Relaxed crystal structures

In2Ti2Nb2N3 (P-3m1), relaxed in r2SCAN:
{"group": "P-3m1", "cell": {"a": 3.088, "c": 14.763}, "sites": [["N", "1a", 0, 0, 0], ["Ti", "2d", "1/3", "2/3", 0.0851], ["N", "2d", "2/3", "1/3", 0.1602], ["Nb", "2c", 0, 0, 0.2442], ["In", "2d", "1/3", "2/3", 0.4101]]}

Ti2Nb2Sb2N3 (P-3m1), relaxed in r2SCAN:
{"group": "P-3m1", "cell": {"a": 3.12, "c": 16.065}, "sites": [["N", "1a", 0, 0, 0], ["Ti", "2d", "1/3", "2/3", 0.0778], ["N", "2d", "2/3", "1/3", 0.1457], ["Nb", "2c", 0, 0, 0.2219], ["Sb", "2d", "1/3", "2/3", 0.3696]]}

Ti2Sn2Nb2N3 (P-3m1), relaxed in r2SCAN:
{"group": "P-3m1", "cell": {"a": 3.078, "c": 16.352}, "sites": [["N", "1a", 0, 0, 0], ["Ti", "2d", "1/3", "2/3", 0.0767], ["N", "2d", "2/3", "1/3", 0.1447], ["Nb", "2c", 0, 0, 0.2212], ["Sn", "2d", "1/3", "2/3", 0.377]]}

Ti2Ge2Nb2N3 (P-3m1), relaxed in r2SCAN:
{"group": "P-3m1", "cell": {"a": 3.026, "c": 13.892}, "sites": [["N", "1a", 0, 0, 0], ["Ti", "2d", "1/3", "2/3", 0.0862], ["N", "2d", "2/3", "1/3", 0.1749], ["Nb", "2c", 0, 0, 0.2709], ["Ge", "2d", "1/3", "2/3", 0.4244]]}

TiNbInB3 (P-3m1), relaxed in r2SCAN:
{"group": "P-3m1", "cell": {"a": 3.086, "c": 17.185}, "sites": [["B", "2d", "1/3", "2/3", 0.0001], ["Ti", "2c", 0, 0, 0.0935], ["B", "2d", "1/3", "2/3", 0.1858], ["B", "2d", "2/3", "1/3", 0.1857], ["Nb", "2c", 0, 0, 0.2784], ["In", "2d", "1/3", "2/3", 0.4206]]}

TiNbHgB3 (P-3m1), relaxed in r2SCAN:
{"group": "P-3m1", "cell": {"a": 3.076, "c": 16.989}, "sites": [["B", "2d", "1/3", "2/3", 0.0002], ["Ti", "2c", 0, 0, 0.0948], ["B", "2d", "1/3", "2/3", 0.1882], ["B", "2d", "2/3", "1/3", 0.1876], ["Nb", "2c", 0, 0, 0.2814], ["Hg", "2d", "1/3", "2/3", 0.4232]]}

Ti2Nb2InSnB6 (P3m1), relaxed in r2SCAN:
{"group": "P3m1", "cell": {"a": 3.094, "c": 17.121}, "sites": [["B", "1b", "1/3", "2/3", 0], ["B", "1c", "2/3", "1/3", -0.0002], ["Ti", "1a", 0, 0, 0.0934], ["Ti", "1a", 0, 0, 0.9063], ["B", "1b", "1/3", "2/3", 0.1862], ["B", "1c", "2/3", "1/3", 0.1861], ["B", "1b", "1/3", "2/3", 0.8136], ["B", "1c", "2/3", "1/3", 0.8134], ["Nb", "1a", 0, 0, 0.279], ["Nb", "1a", 0, 0, 0.7201], ["In", "1b", "1/3", "2/3", 0.4191], ["Sn", "1c", "2/3", "1/3", 0.5795]]}

TiNbSnB3 (P-6m2), relaxed in r2SCAN:
{"group": "P-6m2", "cell": {"a": 3.103, "c": 17.152}, "sites": [["B", "1c", "1/3", "2/3", 0], ["B", "1e", "2/3", "1/3", 0], ["Ti", "2g", 0, 0, 0.0934], ["B", "2h", "1/3", "2/3", 0.1854], ["B", "2i", "2/3", "1/3", 0.1851], ["Nb", "2g", 0, 0, 0.2781], ["Sn", "2h", "1/3", "2/3", 0.4148]]}

HfTi2Nb2Sn2B8 (P-6m2), relaxed in r2SCAN:
{"group": "P-6m2", "cell": {"a": 3.111, "c": 20.615}, "sites": [["Hf", "1a", 0, 0, 0], ["B", "2h", "1/3", "2/3", 0.0851], ["B", "2i", "2/3", "1/3", 0.0849], ["Ti", "2g", 0, 0, 0.1624], ["B", "2h", "1/3", "2/3", 0.239], ["B", "2i", "2/3", "1/3", 0.2387], ["Nb", "2g", 0, 0, 0.316], ["Sn", "2h", "1/3", "2/3", 0.4295]]}

HfTiNbSnB5 (P-6m2), relaxed in r2SCAN:
{"group": "P-6m2", "cell": {"a": 3.118, "c": 24.042}, "sites": [["B", "1c", "1/3", "2/3", 0], ["B", "1e", "2/3", "1/3", 0], ["Hf", "2g", 0, 0, 0.0726], ["B", "2h", "1/3", "2/3", 0.1454], ["B", "2i", "2/3", "1/3", 0.1452], ["Ti", "2g", 0, 0, 0.2116], ["B", "2h", "1/3", "2/3", 0.2772], ["B", "2i", "2/3", "1/3", 0.2768], ["Nb", "2g", 0, 0, 0.3428], ["Sn", "2h", "1/3", "2/3", 0.4398]]}

HfTiNbSnB5 (Cmcm), relaxed in r2SCAN:
{"group": "Cmcm", "cell": {"a": 3.325, "b": 40.532, "c": 3.084}, "sites": [["Hf", "4c", 0, 0.034, 0.25], ["Ti", "4c", 0, 0.8998, 0.25], ["Nb", "4c", 0, 0.1642, 0.25], ["B", "4c", 0, 0.4888, 0.25], ["B", "4c", 0, 0.4432, 0.25], ["B", "4c", 0, 0.5785, 0.25], ["B", "4c", 0, 0.622, 0.25], ["B", "4c", 0, 0.3566, 0.25], ["Sn", "4c", 0, 0.2838, 0.25]]}
